Relaxed structures: amorphous Ge50Sb10Sn10Te30

A learned potential made each cell by melting and quenching, and DFT then relaxed it at 0 K.

A cell of the glass, with its volume free (Ge50Sb10Sn10Te30), relaxed in r2SCAN+rVV10:
100
Lattice="14.2101 0 0 0 14.2101 0 0 0 14.2101" pbc="T T T"
Sn 3.548 1.059 0.122
Te 5.446 3.345 0.087
Ge 10.87 3.292 0.261
Te 9.016 12.58 0.463
Ge 14.053 1.228 0.738
Ge 10.605 5.669 0.859
Te 2.802 10.271 0.915
Ge 8.103 5.4 1.001
Sn 0.568 7.929 0.988
Te 2.609 5.874 1.135
Te 12.572 10.439 1.292
Ge 7.454 0.298 1.353
Ge 0.684 11.708 1.415
Sn 6.612 10.673 1.909
Ge 9.025 9.097 2.075
Ge 11.113 12.499 2.085
Ge 12.279 0.428 2.255
Te 1.821 2.188 2.266
Ge 10.742 2.303 2.523
Ge 6.85 3.784 2.453
Te 5.216 13.659 2.485
Ge 7.619 7.12 2.666
Te 12.386 6.377 2.802
Te 5.203 8.087 2.905
Ge 8.394 1.833 2.962
Te 1.672 8.383 3.748
Sn 4.747 2.012 3.761
Ge 10.76 8.268 3.764
Te 1.178 12.764 3.872
Sn 1.158 5.457 4.148
Ge 13.345 0.174 4.449
Ge 10.487 12.087 4.415
Sb 7.943 11.507 4.521
Te 7.874 5.456 4.766
Sb 11.694 3.59 4.944
Te 3.954 5.134 5.093
Ge 11.751 10.106 5.099
Te 4.202 11.172 5.138
Sn 0.159 10.331 5.169
Sb 0.173 2.455 5.365
Ge 5.377 8.877 5.518
Sb 7.733 1.618 5.578
Ge 9.429 7.332 5.657
Ge 11.446 13.781 5.902
Ge 7.828 9.252 5.991
Te 3.416 0.889 6.103
Ge 7.096 13.297 6.329
Ge 10.328 1.722 6.417
Te 0 6.793 6.755
Ge 3.974 7.219 6.807
Ge 12.374 4.942 7.217
Sb 4.63 3.244 7.336
Ge 4.72 12.806 7.278
Ge 11.232 10.187 7.526
Te 0.828 11.692 7.59
Ge 10.275 6.138 7.686
Te 14.07 1.377 8.029
Ge 8.793 10.109 8.069
Te 5.992 6.388 8.317
Sb 11.587 12.72 8.283
Sb 8.645 12.707 8.446
Sb 8.488 4.235 8.528
Ge 2.085 6.94 8.567
Ge 10.351 2.332 8.898
Te 2.449 4.063 8.87
Ge 0.791 9.292 8.944
Ge 12.613 3.281 9.037
Te 5.034 10.227 9.11
Ge 12.461 9.073 9.338
Ge 10.686 7.43 9.667
Te 6.121 2.002 9.846
Te 2.899 13.768 10.009
Ge 8.633 8.799 10.117
Ge 6.197 8.132 10.344
Sn 0.142 12.78 10.5
Ge 9.922 0.975 11.003
Ge 3.609 11.462 11.027
Sn 4.441 4.245 11.051
Ge 13.006 4.328 11.239
Sn 8.234 12.98 11.293
Sb 8.608 4.856 11.43
Te 11.887 10.637 11.437
Ge 11.057 5.845 11.455
Te 1.352 10.103 11.46
Te 0.636 6.154 11.629
Ge 5.756 0.006 11.713
Ge 9.268 10.386 11.899
Te 12.227 0.483 12.094
Te 2.215 2.543 12.151
Ge 5.115 7.251 12.482
Ge 9.134 2.581 12.74
Ge 7.514 6.694 13.155
Ge 13.018 2.846 13.325
Te 6.08 9.712 13.267
Ge 7.019 1.44 13.411
Sb 11.614 7.497 13.423
Sn 4.492 12.129 13.512
Ge 1.037 4.424 13.688
Ge 9.208 8.57 13.721
Te 0.967 13.423 13.684

A cell of the glass, with its volume free (Ge50Sb10Sn10Te30), relaxed in r2SCAN+rVV10:
100
Lattice="14.228 0 0 0 14.228 0 0 0 14.228" pbc="T T T"
Te 9.795 11.12 0.062
Te 5.509 4.778 0.549
Te 6.193 13.5 0.451
Ge 7.748 1.423 0.721
Sn 11.096 8.382 0.715
Te 0.954 0.749 0.829
Sn 1.761 8.609 0.835
Te 4.598 9.05 0.984
Ge 0.087 5.279 1.153
Ge 8.302 4.676 1.712
Te 8.374 7.477 1.801
Ge 13.618 7.558 1.875
Sb 12.975 3.063 2.023
Te 12.127 13.839 2.221
Te 2.496 5.179 2.322
Ge 3.073 0.825 2.52
Te 3.157 12.281 2.551
Sb 9.533 12.989 2.945
Te 11.088 4.947 3.074
Sn 14.066 11.547 3.089
Te 7.076 10.926 3.368
Sn 5.774 13.592 3.545
Te 11.671 9.761 3.563
Te 8.504 1.303 3.884
Te 6.942 4.252 4.024
Sb 5.85 6.871 4.043
Ge 13.952 7.236 4.385
Te 1.485 9.235 4.416
Ge 14.178 3.208 4.478
Ge 8.412 7.727 4.47
Ge 1.273 5.283 4.61
Sn 4.525 9.874 4.576
Te 1.688 1.196 4.911
Ge 10.326 11.491 5.041
Ge 10.346 4.043 5.48
Ge 8.422 10.005 5.5
Sb 4.122 2.572 5.637
Ge 9.92 6.451 5.964
Te 4.347 12.544 6.04
Te 14.104 12.689 5.979
Ge 12.262 7.287 6.272
Ge 12.604 3.412 6.394
Ge 4.851 6.165 6.383
Sb 9.389 1.654 6.525
Ge 2.82 4.81 6.468
Ge 11.951 11.612 6.878
Sn 1.908 10.795 7.123
Te 4.231 8.515 7.331
Te 8.043 13.282 7.292
Ge 13.239 5.443 7.725
Ge 12.282 9.277 7.768
Ge 7.434 2.832 7.938
Ge 6.601 5.235 7.868
Ge 8.364 6.97 7.874
Sb 7.374 9.573 8.016
Sb 5.127 1.445 8.146
Ge 12.44 1.552 8.123
Ge 1.433 5.43 8.452
Ge 11.719 13.357 8.614
Te 0.862 1.069 8.709
Te 0.457 8.78 8.686
Sn 5.463 12.618 8.838
Ge 9.48 12.99 9.479
Ge 1.668 3.369 9.748
Ge 11.78 5.211 9.716
Ge 3.083 7.07 9.718
Ge 9.856 6.754 9.765
Ge 10.97 8.943 9.838
Ge 9.174 10.565 9.887
Ge 11.295 2.803 10.003
Ge 4.086 3.034 9.986
Ge 8.679 2.531 10.124
Te 2.779 12.072 10.052
Sb 5.378 5.326 10.251
Te 12.93 12.275 10.659
Te 5.363 9.182 10.764
Ge 8.341 0.233 11.142
Ge 0.603 9.759 11.334
Sn 0.775 14.126 11.439
Ge 7.547 4.275 11.492
Ge 12.542 6.125 11.87
Ge 8.636 6.449 11.887
Sn 6.436 12.627 11.938
Te 4.601 1.494 12.068
Ge 0.974 3.265 12.074
Sb 12.392 8.738 12.054
Te 12.78 2.154 12.169
Ge 8.222 10.581 12.185
Ge 4.061 11.128 12.239
Sb 1.993 7.467 12.29
Ge 7.122 8.373 12.766
Ge 0.405 5.461 12.927
Te 9.804 0.866 13.263
Ge 6.578 2.953 13.281
Ge 4.91 7.182 13.313
Te 10.547 5.483 13.475
Ge 11.705 13.036 13.789
Sn 2.83 2.822 14.081
Te 0.469 11.034 14.138
Ge 2.625 12.725 14.086

A cell of the glass, with its volume free (Ge50Sb10Sn10Te30), relaxed in r2SCAN+rVV10:
100
Lattice="14.1777 0 0 0 14.1777 0 0 0 14.1777" pbc="T T T"
Ge 6.371 4.902 -0.001
Sb 13.475 8.175 0.01
Te 3.08 6.517 0.436
Ge 6.994 7.279 0.612
Ge 6.513 13.205 0.581
Ge 0.484 5.811 0.829
Ge 9.133 1.965 0.868
Sb 3.004 2.2 1.105
Ge 5.521 9.162 1.075
Te 0.463 13.94 1.168
Ge 10.095 5.726 1.286
Ge 7.193 10.928 1.448
Ge 5.409 3.263 1.645
Ge 6.929 1.25 1.841
Te 1.547 10.133 1.963
Sn 12.914 11.562 2.063
Sn 13.34 2.157 2.24
Te 11.725 8.91 2.383
Ge 8.489 7.099 2.539
Te 10.319 12.86 2.547
Ge 10.672 2.263 2.8
Ge 4.578 12.403 2.908
Ge 1.453 3.466 2.988
Ge 3.525 6.46 3.072
Te 11.429 4.761 3.313
Ge 4.772 8.567 3.326
Te 3.322 0.532 3.422
Ge 1.107 5.929 3.456
Ge 8.498 11.097 3.518
Ge 5.152 4.661 3.672
Ge 3.319 10.452 3.945
Sn 14.127 8.511 4.093
Ge 7.269 0.741 4.291
Ge 6.662 12.534 4.424
Sb 7.54 5.499 4.488
Sn 9.695 8.808 4.528
Ge 9.658 1.136 4.753
Te 13.163 1.001 4.976
Te 13.616 11.365 5.031
Sb 6.679 8.191 5.127
Ge 11.185 13.319 5.223
Ge 1.95 2.891 5.408
Ge 4.331 3.483 5.701
Te 2.379 9.011 6.019
Te 0.861 5.216 6.097
Ge 5.907 1.644 6.16
Te 12.369 7.413 6.175
Te 2.376 13.227 6.317
Te 6.141 11.667 6.847
Ge 0.744 1.283 6.981
Ge 9.795 2.088 6.989
Ge 12.578 9.972 7.122
Te 10.047 10.695 7.14
Sn 5.019 8.193 7.462
Te 10.967 4.352 7.569
Sb 4.894 5.282 7.692
Ge 9.675 7.995 7.701
Sn 4.699 13.984 7.711
Ge 1.389 11.113 7.799
Ge 7.517 2.416 7.856
Ge 7.543 4.893 7.967
Te 10.878 14.141 8.158
Ge 13.31 3.266 8.264
Sn 14.023 7.853 8.805
Te 7.51 9.097 9.05
Te 2.739 2.475 9.111
Ge 3.221 8.299 9.536
Ge 12.114 1.669 9.767
Te 3.314 10.957 9.765
Te 13.482 11.928 9.865
Ge 7.916 1.193 10.003
Te 11.263 8.25 10.001
Sb 14.117 5.049 10.172
Sb 3.465 5.009 10.289
Te 7.538 12.71 10.338
Ge 7.591 5.057 10.414
Ge 13.772 0.17 10.833
Sn 4.473 13.609 10.838
Ge 7.465 7.453 10.986
Ge 10.046 1.852 11.138
Sb 11.555 5.71 11.372
Sb 2.012 1.244 11.512
Te 4.88 7.744 11.627
Ge 9.43 4.143 11.712
Te 0.815 8.392 11.701
Ge 5.659 4.377 11.797
Ge 1.068 11.107 11.865
Te 6.158 1.763 11.971
Sn 1.01 3.957 12.801
Ge 8.197 12.974 12.873
Ge 8.711 8.016 13.071
Ge 10.008 0.486 13.205
Te 12.708 11.124 13.304
Sb 12.693 14.054 13.27
Te 12.57 3.006 13.544
Ge 11.077 7.062 13.621
Sn 3.355 9.69 13.736
Te 4.164 12.736 13.717
Te 9.134 10.565 13.801
Ge 8.764 4.172 14.095

A cell of the glass, with its volume free (Ge50Sb10Sn10Te30), relaxed in r2SCAN+rVV10:
100
Lattice="14.386 0 0 0 14.386 0 0 0 14.386" pbc="T T T"
Sb 0.351 5.666 0.039
Ge 6.22 6.572 0.224
Ge 8.005 14.182 0.18
Ge 4.706 1.333 0.297
Ge 12.104 6.005 0.315
Ge 2.198 1.561 0.453
Te 9.747 12.196 0.699
Ge 8.766 4.073 0.781
Te 11.185 8.429 0.893
Sn 1.274 8.528 0.981
Ge 5.149 11.88 1.136
Ge 1.507 13.632 1.164
Ge 5.193 8.389 1.375
Te 12.207 1.976 1.526
Ge 10.985 4.305 1.733
Ge 3.533 4.731 1.779
Sb 1.126 3.593 1.937
Te 13.439 13.073 2.022
Ge 7.002 5.168 2.136
Te 6.824 10.172 2.337
Ge 5.498 1.618 2.594
Te 7.65 0.123 2.793
Sb 3.146 12.261 2.809
Te 3.319 7.218 2.875
Ge 5.247 3.951 3.49
Te 8.043 6.932 3.825
Te 14.382 8.787 3.768
Ge 3.916 0.213 3.897
Sn 11.388 8.275 3.919
Ge 13.748 11.366 4.003
Te 1.568 1.256 4.18
Ge 13.33 3.299 4.204
Te 10.96 4.734 4.317
Te 11.174 11.275 4.656
Sn 9.836 1.946 5.438
Sn 5.973 8.341 5.367
Te 0.331 5.203 5.504
Sb 2.792 10.056 5.518
Sn 2.821 3.515 5.583
Te 7.003 3.049 5.928
Te 5.236 11.589 5.881
Te 0.934 12.216 5.908
Te 12.847 1.367 6.099
Ge 4.588 14.113 6.251
Te 8.775 13.406 6.386
Te 3.821 6.66 6.71
Ge 6.792 0.633 6.913
Te 8.326 8.83 7.1
Ge 10.967 10.907 7.46
Ge 13.447 4.709 7.794
Te 10.928 5.609 7.836
Te 13.276 9.517 7.813
Ge 1.995 2.3 7.915
Sn 7.331 11.309 8.015
Sn 2.579 8.848 8.233
Ge 3.19 0.115 8.297
Sb 9.82 3.071 8.281
Te 12.352 13.151 8.317
Ge 13.843 2.304 8.365
Sb 5.469 5.179 8.687
Te 2.235 12.079 8.959
Te 0.299 6.633 9.087
Ge 6.905 0.99 9.338
Ge 3.261 3.766 9.518
Ge 7.433 3.353 9.625
Te 5.165 9.336 9.631
Ge 11.819 2.217 9.824
Sn 13.902 11.281 10.084
Ge 4.697 0.379 10.242
Sn 11.969 8.04 10.191
Ge 11.045 14.286 10.279
Ge 1.729 5.215 10.724
Ge 7.275 11.739 10.727
Ge 5.411 6.954 10.839
Sb 8.509 14.101 11.026
Te 10.475 10.526 11.239
Ge 3.38 10.932 11.207
Ge 3.747 2.307 11.377
Ge 5.128 12.723 11.517
Sb 0.304 14.203 11.487
Ge 12.26 3.395 11.941
Ge 7.61 3.247 12.062
Te 14.103 8.705 12.11
Sb 11.118 5.753 12.222
Sb 3.094 6.932 12.224
Ge 0.251 3.996 12.274
Ge 12.208 14.01 12.434
Ge 1.581 1.944 12.519
Ge 7.337 7.37 12.533
Sn 8.055 10.14 12.884
Ge 5.299 3.125 13.045
Ge 8.646 5.282 12.981
Ge 11.644 11.757 13.299
Te 1.358 12.276 13.253
Ge 11.323 1.677 13.486
Ge 8.874 1.967 13.752
Ge 5.689 13.568 13.809
Ge 4.31 5.217 13.876
Te 4.002 9.978 14.054
Ge 13.374 10.132 14.303

A cell of the glass, with its volume free (Ge50Sb10Sn10Te30), relaxed in r2SCAN+rVV10:
100
Lattice="14.1709 0 0 0 14.1709 0 0 0 14.1709" pbc="T T T"
Ge 11.635 0.348 0.071
Ge 4.179 0.649 0.305
Ge 10.126 9.075 0.347
Sn 10.996 11.701 0.27
Ge 7.788 2.973 0.364
Sn 5.159 7.073 0.491
Te 1.795 13.761 0.573
Ge 1.486 6.13 0.684
Ge 13.392 2.126 0.786
Te 9.412 1.134 1.347
Ge 4.213 2.959 1.255
Ge 12.221 4.25 1.257
Ge 13.377 6.403 1.515
Te 6.259 9.673 1.461
Te 13.561 11.088 1.5
Ge 4.02 11.21 1.699
Te 5.817 13.337 1.831
Ge 2.125 4.051 1.989
Te 2.542 8.133 2.027
Ge 8.979 6.343 2.206
Sb 6.448 3.046 2.704
Ge 9.305 8.875 2.705
Ge 0.676 2.158 2.77
Te 6.527 5.851 3.158
Ge 1.542 14.013 3.296
Te 10.705 4.382 3.431
Te 8.89 11.817 3.575
Te 12.186 0.286 3.69
Ge 13.456 7.164 3.808
Ge 11.527 8.664 3.889
Ge 12.776 10.742 3.974
Te 3.889 0.73 4.219
Ge 9.993 1.824 4.186
Sb 3.321 10.686 4.42
Te 2.55 4.732 4.528
Sn 1.783 7.673 4.784
Ge 11.075 12.324 4.803
Ge 0.192 3.444 4.922
Sb 7.705 0.25 5.105
Ge 12.677 5.261 5.076
Te 6.404 8.936 5.359
Sb 0.691 10.841 5.635
Ge 4.168 12.791 5.798
Sn 0.244 13.754 5.963
Sn 7.518 6.368 6.245
Te 10.276 8.372 6.207
Te 6.769 2.817 6.415
Te 11.203 2.288 6.816
Ge 6.428 12.772 6.777
Sn 3.535 2.173 7.088
Ge 11.896 6.464 7.097
Ge 10.563 12.649 7.245
Sb 0.545 2.321 7.335
Te 4.691 5.834 7.3
Ge 7.091 10.474 7.319
Ge 9.242 0.598 7.351
Sn 3.556 8.499 7.441
Te 2.692 13.528 7.897
Sb 10.073 4.704 8.116
Te 13.671 8.698 8.323
Ge 9.332 10.787 8.435
Te 12.895 12.905 8.414
Ge 7.394 1.669 8.709
Te 0.381 4.897 8.728
Te 8.301 7.133 9.087
Ge 6.282 13.636 9.11
Te 5.527 9.755 9.329
Ge 12.942 1.253 9.643
Ge 1.976 7.946 9.713
Sb 1.244 10.546 9.819
Te 4.109 2.703 9.891
Ge 12.108 5.008 9.889
Ge 4.389 5.473 9.903
Sn 4.135 12.288 10.302
Te 8.396 12.538 10.319
Ge 12.368 7.565 10.366
Sb 10.168 9.218 10.599
Sb 8.19 3.328 10.702
Ge 6.816 5.632 10.672
Sn 1.99 4.328 11.232
Te 0.732 0.54 11.359
Te 10.822 1.16 11.697
Te 11.894 11.511 11.661
Ge 12.121 3.528 11.883
Ge 5.366 0.118 12.306
Ge 1.565 6.837 12.342
Te 3.728 8.336 12.28
Ge 0.182 10.57 12.316
Ge 13.671 8.192 12.365
Ge 6.476 2.349 12.503
Ge 0.219 2.769 12.705
Ge 8.403 8.956 12.745
Ge 7.292 6.742 12.891
Ge 6.357 10.514 12.992
Te 4.613 4.204 13.147
Sn 2.951 11.161 13.212
Ge 11.049 5.12 13.472
Sb 7.454 12.926 13.518
Ge 11.943 7.438 13.95
Ge 8.732 5.205 14.138

A cell of the glass, with its volume free (Ge50Sb10Sn10Te30), relaxed in r2SCAN+rVV10:
100
Lattice="14.2171 0 0 0 14.2171 0 0 0 14.2171" pbc="T T T"
Te 8.837 6.917 0.191
Ge 6.289 6.112 0.284
Ge 0.387 0.779 0.764
Sn 8.692 9.917 0.761
Ge 6.395 3.805 1.24
Ge 13.301 3.937 1.207
Te 8.956 13.068 1.16
Sb 12.363 10.355 1.332
Ge 1.408 3.175 1.503
Sb 12.084 1.556 1.577
Te 8.915 3.219 1.903
Sn 4.493 7.492 1.928
Te 5.996 10.062 1.945
Ge 1.079 7.028 2.158
Te 2.465 10.463 2.247
Te 5.054 0.398 2.277
Te 12.589 6.137 2.495
Sn 9.419 6.085 2.946
Ge 0.147 9.315 2.909
Ge 4.93 3.003 3.111
Te 1.547 0.325 3.174
Sn 7.873 0.362 3.305
Te 10.278 9.192 3.365
Ge 2.654 4.025 3.506
Te 12.43 12.611 3.838
Te 6.431 6.465 3.89
Ge 2.523 12.241 4.11
Ge 12.075 1.068 4.265
Sn 7.329 9.261 4.462
Ge 10.05 11.671 4.724
Ge 4.435 13.686 4.665
Te 2.216 6.507 4.834
Te 6.633 12.415 5.197
Ge 0.154 1.12 5.295
Ge 13.911 9.781 5.366
Ge 1.981 2.819 5.636
Sb 5.851 3.287 5.642
Sb 9.857 0.487 5.833
Sb 12.481 3.784 5.878
Te 9.833 4.868 5.861
Te 4.672 9.25 6.139
Ge 1.294 11.529 6.062
Ge 4.032 1.411 6.176
Ge 8.977 7.576 6.428
Ge 11.806 10.771 6.36
Ge 0.54 7.757 6.499
Ge 8.384 2.655 6.572
Sn 4.575 6.297 6.784
Ge 0.379 13.587 7
Ge 13.662 5.742 7.288
Ge 2.853 10.495 7.621
Ge 7.409 13.589 7.567
Sb 1.71 4.399 7.857
Ge 12.573 12.594 7.975
Te 10.862 8.578 8.104
Ge 11.176 0.443 8.177
Te 8.635 11.264 8.184
Ge 12.375 2.596 8.345
Te 7.363 6.7 8.376
Ge 3.974 0.862 8.545
Ge 1.578 8.635 8.547
Ge 1.573 0.442 8.889
Sn 5.935 9.295 8.88
Ge 8.436 3.252 9.031
Ge 12.058 6.347 9.054
Ge 5.431 13.161 9.129
Ge 0.403 2.559 9.365
Ge 10.786 4.204 9.432
Te 3.55 7.297 9.624
Te 4.506 3.208 9.677
Ge 3.676 11.504 9.696
Te 9.197 0.817 9.946
Ge 13.753 11.744 9.962
Ge 14.185 9.372 10.291
Ge 1.703 12.84 10.491
Ge 8.378 11.518 10.82
Ge 12.621 7.619 11.128
Ge 6.819 3.152 11.18
Sn 8.824 6.995 11.217
Sb 6.626 13.532 11.478
Te 6.159 5.747 11.829
Te 0.511 6.068 11.829
Te 7.193 9.4 11.827
Ge 0.336 2.3 11.851
Sb 3.822 9.813 11.879
Te 12.255 0.867 12.001
Ge 12.733 12.532 12.018
Te 10.731 4.242 12.093
Sn 3.156 2.091 12.317
Te 10.521 11.126 12.295
Ge 1.182 9.816 12.413
Ge 13.253 4.141 12.919
Ge 2.227 13.627 12.872
Te 4.571 12.272 13.29
Te 6.208 1.896 13.64
Sn 9.319 1.306 13.794
Ge 0.678 7.849 13.88
Te 3.056 4.421 14.02
Sb 0.268 11.878 13.954
Sb 12.208 7.787 14.081
